Relaxed structures from a DFT study of the ligand transfer F* + SiHCl(CH3)2 → Cl* + SiHF(CH3)2, which hands Cl to a top In atom (originally bonded to 3 O and 3 F) on fluorinated bixbyite In2O3(111), with 3.4 F per nm²

They can include metastable forms and reference structures, such as a clean host or a free molecule. Learned potentials proposed many of the starting structures, and made any amorphous part.

A slab (C2ClF12H7In48O66Si), relaxed in r2SCAN+rVV10 with the first 43 atoms held:
137
Lattice="14.3236 0 0 -7.1618 12.4046 0 0 0 27.5" pbc="T T F"
F 4.151 0.143 6.001
F 12.12 3.526 6
F 5.206 8.733 6
F -0.077 6.39 6.285
F 1.662 9.144 6.285
F -1.592 9.274 6.285
O 3.451 6.006 6.653
O -3.689 6.41 6.653
O 0.23 12.391 6.653
O 8.844 3.03 6.839
O 5.36 3.228 6.839
O 7.274 6.145 6.839
O 10.521 0.148 6.889
O 2.026 3.216 6.889
O 8.93 9.039 6.889
In -1.907 5.341 7.19
In 3.485 8.084 7.189
In -1.586 11.382 7.19
In 3.672 1.929 7.34
In 7.034 1.99 7.258
In 10.812 2.217 7.339
In 9.079 5.097 7.258
In 5.366 5.315 7.258
In 6.993 8.256 7.339
In -0.003 8.269 7.433
In 1.715 5.209 7.535
In -3.512 8.311 7.535
In 1.789 11.287 7.535
In 0.351 2.24 7.654
In -5.401 10.977 7.653
In 5.042 11.591 7.654
O 1.878 0.639 7.798
O 12.827 1.309 7.797
O 6.772 10.455 7.797
O -0.246 4.362 8.107
O 3.502 10.012 8.106
O -3.265 10.432 8.107
O 5.278 0.785 8.201
O 11.001 4.179 8.202
O 5.2 7.438 8.201
O -1.668 7.31 8.318
O 1.661 7.307 8.317
O -0.001 10.191 8.318
O 7.309 2.247 9.329
O 5.442 4.947 9.331
O 8.721 5.212 9.329
O 10.552 1.85 9.535
O 3.478 2.34 9.541
O 7.446 8.217 9.534
O 1.935 4.873 9.712
O -3.912 8.289 9.707
O 1.968 11.649 9.704
O 0.293 2.019 9.836
O -5.563 11.14 9.835
O 5.259 11.645 9.826
In 12.534 1.349 10.149
In 6.878 10.182 10.149
In 2.057 0.87 10.164
In 5.416 1.288 10.209
In 10.502 4.052 10.211
In 5.564 7.064 10.207
In 0.007 4.132 10.321
In -3.583 10.331 10.31
In 3.573 10.337 10.308
In 7.161 4.138 10.362
In 8.756 1.208 10.463
In 3.82 4.213 10.479
In 1.778 6.924 10.471
In 8.898 6.983 10.466
In -2.062 7.396 10.47
In 0.27 10.492 10.469
O -0.3 6.24 10.787
O 1.892 9.028 10.779
O -1.606 9.532 10.787
O -1.918 3.395 10.94
O 5.179 9.037 10.931
O -3.266 12.372 10.931
O 6.871 0.048 11.126
O 10.841 5.934 11.128
O 3.761 6.422 11.125
O 5.599 3.049 11.376
O 8.887 3.331 11.379
O 6.995 6.034 11.38
O 12.625 0.935 12.272
O 1.656 0.978 12.32
O 7.165 10.474 12.289
O 9.117 0.847 12.463
O 0.277 3.929 12.542
O 3.328 4.082 12.49
O 9.028 7.481 12.467
O -3.888 10.212 12.514
O 3.619 10.661 12.505
O 1.483 6.988 12.805
O -1.87 7.626 12.826
O 0.375 10.213 12.818
In -0.348 6.031 12.971
In 2.109 9.093 12.966
In -1.764 9.688 12.973
In -1.701 3.046 13.109
In 5.362 9.404 13.098
In -3.662 12.341 13.097
In 7.142 12.398 13.147
In 7.329 0.01 13.32
In 3.517 6.072 13.309
In 10.65 6.345 13.323
In 10.834 0.18 13.434
In 8.741 9.3 13.446
In 1.909 2.924 13.487
In 8.965 2.958 13.46
In 5.26 3.173 13.455
In 7.289 6.287 13.459
O -2.017 5.051 13.748
O 3.79 8.141 13.755
O -1.775 11.618 13.753
O 7.063 2.117 13.884
O 8.967 5.054 13.876
O 5.475 5.245 13.881
O 3.711 1.829 13.974
O 10.888 2.251 14.007
O 6.92 8.308 14.007
F -0.098 1.861 14.292
F -5.567 11.41 14.318
F 5.489 11.487 14.313
F -4.135 8.141 14.64
F 1.952 11.906 14.634
F 2.222 4.895 14.656
H 1.746 2.596 15.625
H 4.298 4.272 16.172
H 4.656 2.544 16.455
C 4.118 3.417 16.828
Si 2.309 3.04 16.945
H 1.421 5.309 17.07
H 0.198 4.13 17.58
C 1.256 4.393 17.638
H 4.512 3.66 17.818
Cl 2.073 1.337 18.091
H 1.504 4.572 18.685

A slab (C2ClF12H7In48O66Si), relaxed in r2SCAN+rVV10 with the first 43 atoms held:
137
Lattice="14.3236 0 0 -7.1618 12.4046 0 0 0 27.5" pbc="T T F"
F 4.151 0.143 6.001
F 12.12 3.526 6
F 5.206 8.733 6
F -0.077 6.39 6.285
F 1.662 9.144 6.285
F -1.592 9.274 6.285
O 3.451 6.006 6.653
O -3.689 6.41 6.653
O 0.23 12.391 6.653
O 8.844 3.03 6.839
O 5.36 3.228 6.839
O 7.274 6.145 6.839
O 10.521 0.148 6.889
O 2.026 3.216 6.889
O 8.93 9.039 6.889
In -1.907 5.341 7.19
In 3.485 8.084 7.189
In -1.586 11.382 7.19
In 3.672 1.929 7.34
In 7.034 1.99 7.258
In 10.812 2.217 7.339
In 9.079 5.097 7.258
In 5.366 5.315 7.258
In 6.993 8.256 7.339
In -0.003 8.269 7.433
In 1.715 5.209 7.535
In -3.512 8.311 7.535
In 1.789 11.287 7.535
In 0.351 2.24 7.654
In -5.401 10.977 7.653
In 5.042 11.591 7.654
O 1.878 0.639 7.798
O 12.827 1.309 7.797
O 6.772 10.455 7.797
O -0.246 4.362 8.107
O 3.502 10.012 8.106
O -3.265 10.432 8.107
O 5.278 0.785 8.201
O 11.001 4.179 8.202
O 5.2 7.438 8.201
O -1.668 7.31 8.318
O 1.661 7.307 8.317
O -0.001 10.191 8.318
O 7.316 2.24 9.331
O 5.446 4.947 9.328
O 8.717 5.208 9.329
O 10.554 1.844 9.54
O 3.479 2.34 9.532
O 7.441 8.213 9.534
O 1.932 4.873 9.707
O -3.916 8.286 9.705
O 1.97 11.646 9.711
O 0.289 2.017 9.837
O -5.555 11.137 9.825
O 5.264 11.651 9.836
In 2.063 0.865 10.145
In 6.884 10.18 10.144
In 5.423 1.286 10.207
In 12.534 1.347 10.17
In 10.494 4.048 10.209
In 5.558 7.069 10.21
In 0 4.135 10.311
In -3.58 10.331 10.307
In 3.575 10.351 10.324
In 7.156 4.133 10.363
In 8.762 1.203 10.481
In 3.821 4.214 10.461
In 1.781 6.924 10.471
In 8.894 6.98 10.463
In -2.066 7.393 10.469
In 0.274 10.484 10.473
O -0.297 6.247 10.787
O 1.906 9.027 10.791
O -1.606 9.529 10.78
O -1.926 3.392 10.934
O 5.174 9.047 10.936
O -3.256 12.372 10.928
O 6.879 0.045 11.128
O 10.839 5.929 11.127
O 3.757 6.418 11.122
O 5.593 3.043 11.377
O 8.879 3.327 11.377
O 6.989 6.033 11.379
O 12.639 0.948 12.329
O 1.671 0.966 12.286
O 7.202 10.462 12.264
O 9.126 0.843 12.488
O 0.253 3.929 12.518
O 3.324 4.074 12.463
O 9.022 7.476 12.464
O -3.883 10.211 12.507
O 3.622 10.684 12.551
O 1.485 6.973 12.826
O -1.88 7.625 12.822
O 0.367 10.195 12.809
In -0.355 6.034 12.971
In 2.113 9.092 12.977
In -1.768 9.686 12.965
In -1.708 3.062 13.098
In 5.37 9.406 13.1
In -3.662 12.348 13.094
In -7.148 12.392 13.134
In 7.311 0.013 13.317
In 3.497 6.044 13.315
In 10.642 6.343 13.322
In 1.894 2.918 13.445
In 8.745 9.297 13.431
In 10.82 0.193 13.526
In 8.941 2.969 13.456
In 5.231 3.168 13.457
In 7.272 6.289 13.459
O 3.797 8.117 13.733
O -2.021 5.059 13.754
O -1.785 11.619 13.753
O 7.04 2.123 13.873
O 8.951 5.061 13.88
O 5.458 5.238 13.878
O 3.664 1.839 14.007
O 10.874 2.298 13.984
O 6.922 8.31 14.02
F 0.075 1.871 14.323
F -5.547 11.406 14.32
F 5.62 11.379 14.278
F 2.182 4.752 14.644
F -4.137 8.144 14.639
F 1.819 11.885 14.645
H 3.612 10.102 15.538
Cl 11.308 0.379 16.441
H 6.39 10.269 16.638
Si 3.982 10.727 16.831
C 5.63 10.11 17.404
H 5.574 9.037 17.605
H 1.682 10.913 17.668
C 2.617 10.513 18.063
H 2.474 9.453 18.286
H 5.948 10.614 18.318
H 2.845 11.028 18.998

A slab (C2ClF12H7In48O66Si), relaxed in r2SCAN+rVV10 with the first 43 atoms held:
137
Lattice="14.3236 0 0 -7.1618 12.4046 0 0 0 27.5" pbc="T T F"
F 4.151 0.143 6.001
F 12.12 3.526 6
F 5.206 8.733 6
F -0.077 6.39 6.285
F 1.662 9.144 6.285
F -1.592 9.274 6.285
O 3.451 6.006 6.653
O -3.689 6.41 6.653
O 0.23 12.391 6.653
O 8.844 3.03 6.839
O 5.36 3.228 6.839
O 7.274 6.145 6.839
O 10.521 0.148 6.889
O 2.026 3.216 6.889
O 8.93 9.039 6.889
In -1.907 5.341 7.19
In 3.485 8.084 7.189
In -1.586 11.382 7.19
In 3.672 1.929 7.34
In 7.034 1.99 7.258
In 10.812 2.217 7.339
In 9.079 5.097 7.258
In 5.366 5.315 7.258
In 6.993 8.256 7.339
In -0.003 8.269 7.433
In 1.715 5.209 7.535
In -3.512 8.311 7.535
In 1.789 11.287 7.535
In 0.351 2.24 7.654
In -5.401 10.977 7.653
In 5.042 11.591 7.654
O 1.878 0.639 7.798
O 12.827 1.309 7.797
O 6.772 10.455 7.797
O -0.246 4.362 8.107
O 3.502 10.012 8.106
O -3.265 10.432 8.107
O 5.278 0.785 8.201
O 11.001 4.179 8.202
O 5.2 7.438 8.201
O -1.668 7.31 8.318
O 1.661 7.307 8.317
O -0.001 10.191 8.318
O 7.313 2.242 9.329
O 5.45 4.946 9.328
O 8.721 5.215 9.331
O 10.552 1.845 9.533
O 3.484 2.339 9.533
O 7.446 8.219 9.541
O 1.938 4.873 9.705
O -3.914 8.287 9.709
O 1.971 11.643 9.708
O 0.289 2.025 9.827
O -5.565 11.139 9.836
O 5.265 11.648 9.836
In 2.059 0.872 10.144
In 12.537 1.355 10.147
In 5.42 1.281 10.209
In 10.493 4.054 10.208
In 5.567 7.066 10.209
In 6.884 10.183 10.169
In 0 4.14 10.308
In -3.592 10.326 10.321
In 3.576 10.338 10.312
In 7.162 4.131 10.362
In 8.759 1.203 10.466
In 3.826 4.215 10.462
In 1.786 6.921 10.47
In 8.897 6.987 10.48
In -2.061 7.398 10.471
In 0.271 10.487 10.471
O -0.293 6.25 10.781
O 1.895 9.026 10.789
O -1.61 9.539 10.788
O -1.929 3.4 10.929
O 5.182 9.042 10.933
O -3.264 12.367 10.932
O 6.878 0.044 11.128
O 10.84 5.935 11.129
O 3.765 6.424 11.127
O 5.6 3.038 11.379
O 8.886 3.324 11.379
O 6.999 6.026 11.375
O 1.657 1.001 12.27
O 12.646 0.965 12.287
O 7.173 10.477 12.327
O 9.126 0.842 12.467
O 0.254 3.937 12.509
O 3.332 4.077 12.462
O 9.029 7.482 12.486
O -3.9 10.201 12.533
O 3.629 10.66 12.52
O 1.492 6.966 12.822
O -1.858 7.624 12.81
O 0.374 10.206 12.829
In -0.349 6.031 12.967
In 2.108 9.083 12.974
In -1.775 9.687 12.972
In -0.003 0.018 13.14
In -1.708 3.062 13.096
In 5.359 9.395 13.1
In -3.668 12.354 13.091
In 7.332 0.003 13.322
In 3.504 6.046 13.322
In 10.652 6.34 13.321
In 10.844 0.182 13.447
In 1.895 2.926 13.432
In 8.959 2.948 13.459
In 5.238 3.156 13.458
In 7.278 6.258 13.453
In 8.741 9.282 13.517
O -1.78 11.624 13.747
O -2.017 5.054 13.752
O 3.785 8.126 13.754
O 7.052 2.106 13.878
O 8.964 5.041 13.875
O 5.46 5.222 13.878
O 3.663 1.841 14.018
O 10.892 2.255 14.009
O 6.895 8.266 13.973
F 0.046 1.899 14.316
F -5.489 11.537 14.263
F 5.501 11.54 14.329
F 2.18 4.746 14.642
F -4.057 8.115 14.633
F 1.953 11.915 14.645
H -3.457 11.069 15.962
H 3.596 0.354 16.454
Cl 8.114 9.643 16.489
H 0.728 0.106 16.57
C -3.762 11.731 16.774
Si -5.556 11.503 17.209
H -3.122 11.512 17.632
C -5.847 11.47 19.041
H 7.42 11.329 19.271
H 1.637 0.009 19.488
H -5.282 10.662 19.51
